Relaxed surfaces of CdBAlS4 (I-4)

Miller indices refer to the conventional cell with roughly a = 5.3 Å, c = 9.6 Å. A slab's termination, or an adsorbate's site, needn't be the most stable one. Unless it was free, the lattice is the bulk crystal's, which may come from another functional.

A (101) slab (3 Al, 3 B, 3 Cd and 12 S atoms), relaxed in r2SCAN+rVV10 with the first 7 atoms held:
21
Lattice="5.3456 0 0 -2.6728 5.3922 0 0 0 27.1562" pbc="T T F"
S 1.101 4.577 11.833
Cd 2.673 2.742 12.638
S 1.064 0.926 13.412
Al 0 4.776 13.799
S -1.101 2.982 14.628
B 0 1.418 14.96
S 1.609 5.227 15.324
S 3.633 1.737 7.12
Cd 5.165 0.232 8.227
S 1.07 3.552 8.794
Al 2.727 2.023 9.065
S 1.604 0.234 9.995
B -0.017 4.032 10.294
S -1.081 2.475 10.721
S 1.057 1.93 16.529
Cd 2.659 0.13 17.189
S -1.503 3.644 18.122
Al 0.01 1.965 18.52
B 2.373 3.908 19.143
S 4.22 0.16 19.317
S 1.589 2.511 19.999

A (100) slab (4 Al, 4 B, 4 Cd and 16 S atoms), relaxed in r2SCAN+rVV10:
28
Lattice="5.3456 0 0 0 9.3662 0 0 0 25.6171" pbc="T T F"
S 0.937 5.651 7.116
S 3.749 8.253 7.742
Al 0.043 6.965 8.574
Cd 2.514 5.076 8.823
B 2.946 9.002 9.168
S 3.724 1.183 9.854
S 1.469 8.253 9.897
S 4.297 5.886 10.335
S 1.083 3.472 10.354
B 5.337 4.665 11.416
Al 2.649 2.35 11.502
Cd 5.34 0.102 11.558
S 1.082 5.902 12.47
S 4.281 3.507 12.564
S 1.591 1.219 13.147
S 3.737 8.19 13.053
Cd 2.679 4.785 14.059
Al 0.024 7.033 14.115
B 2.682 9.348 14.201
S 3.721 1.203 15.282
S 1.59 8.156 15.263
S 1.204 3.569 15.72
S 4.295 5.866 15.763
B 5.072 4.319 16.45
Cd 0.159 0.393 16.794
Al 2.63 2.282 17.044
S 4.27 3.57 17.875
S 1.736 0.968 18.501

A (211) slab (5 Al, 5 B, 5 Cd and 20 S atoms), relaxed in r2SCAN+rVV10 with the first 12 atoms held:
35
Lattice="6.0183 0 0 -1.1041 9.5996 0 0 0 26.0169" pbc="T T F"
Al 4.279 4.663 11.244
Cd 3.644 1.215 11.823
S 2.183 5.23 11.878
S 1.302 2.145 12.193
S -0.158 8.179 12.358
B 1.27 3.919 12.981
S 5.398 4.314 13.178
Al 0.635 0.471 13.56
Cd 4.914 6.623 14.139
S 4.557 1.038 14.194
S 2.572 7.553 14.509
S 2.216 3.987 14.675
S 3.653 1.012 7.478
S 2.237 6.91 7.497
S 1.634 3.315 8.144
Cd 0.018 1.39 8.268
B 3.116 2.433 8.547
Al 2.08 8.646 8.717
Cd 1.444 5.623 9.434
S 0.044 9.268 9.554
S 4.375 2.825 9.864
S 5.006 6.286 9.876
B 4.979 8.072 10.652
S 3.142 8.609 10.727
B 2.564 9.307 15.339
S 1.764 0.127 15.475
Al 1.906 5.887 15.9
Cd 1.426 2.444 16.594
S -0.241 6.367 16.552
S 5.087 3.256 16.924
S 3.445 9.273 17.025
B 4.636 5.002 17.091
S 3.036 5.483 17.768
Al 3.882 1.565 17.88
S 2.133 2.039 18.946

A (103) slab (8 Al, 8 B, 8 Cd and 32 S atoms), relaxed in r2SCAN+rVV10 with the first 18 atoms held:
56
Lattice="9.6629 0 0 2.9573 10.2742 0 0 0 25.1638" pbc="T T F"
S 3.14 3.514 10.78
S 4.619 8.651 10.78
S 6.299 2.075 11.432
S 7.777 7.212 11.432
B 7.497 0.624 11.908
B 8.975 5.761 11.908
S 9.262 1.26 12.403
S 10.741 6.398 12.403
Al 2.665 4.796 12.582
Al 4.144 9.933 12.582
S 3.101 0.782 13.018
S 4.58 5.919 13.018
Cd 6.018 3.83 13.256
Cd 7.497 8.968 13.256
S 8.367 4.79 13.476
S 9.846 9.928 13.476
S 1.863 3.352 14.128
S 3.341 8.489 14.128
S 4.077 1.292 5.777
Cd 5.992 1.767 7.039
Al 3.139 0.309 7.433
S 5.072 8.555 7.626
S 9.008 7.59 7.942
S 7.983 2.541 7.972
Cd 6.745 6.764 8.189
S 1.185 0.858 8.581
S 2.61 5.901 8.629
S 5.483 4.819 9.186
B 5.107 9.624 9.268
B 3.668 4.847 9.547
S 4.026 0.064 9.586
Al 7.164 3.392 9.809
Al 8.589 8.666 9.775
S 8.989 4.652 10.336
S 10.501 9.776 10.33
Cd 0.743 2.554 10.358
Cd 2.222 7.637 10.364
B 3.089 1.778 14.611
B 4.547 7.037 14.573
S 4.769 2.564 15.132
S 6.281 7.762 15.056
Al 7.831 6.165 15.242
Al 6.239 0.876 15.254
S 9.747 7.331 15.667
Al 0.737 2.368 15.901
Cd 1.785 5.548 15.935
S 8.193 1.977 16.052
S 2.289 0.901 16.182
S 4.051 6.31 16.282
Cd 3.481 8.868 16.598
B 8.321 3.675 16.786
S 6.989 4.837 16.846
B 9.826 8.74 16.894
S 8.385 9.863 16.85
S 10.031 3.929 17.457
S 11.173 9.102 18.01
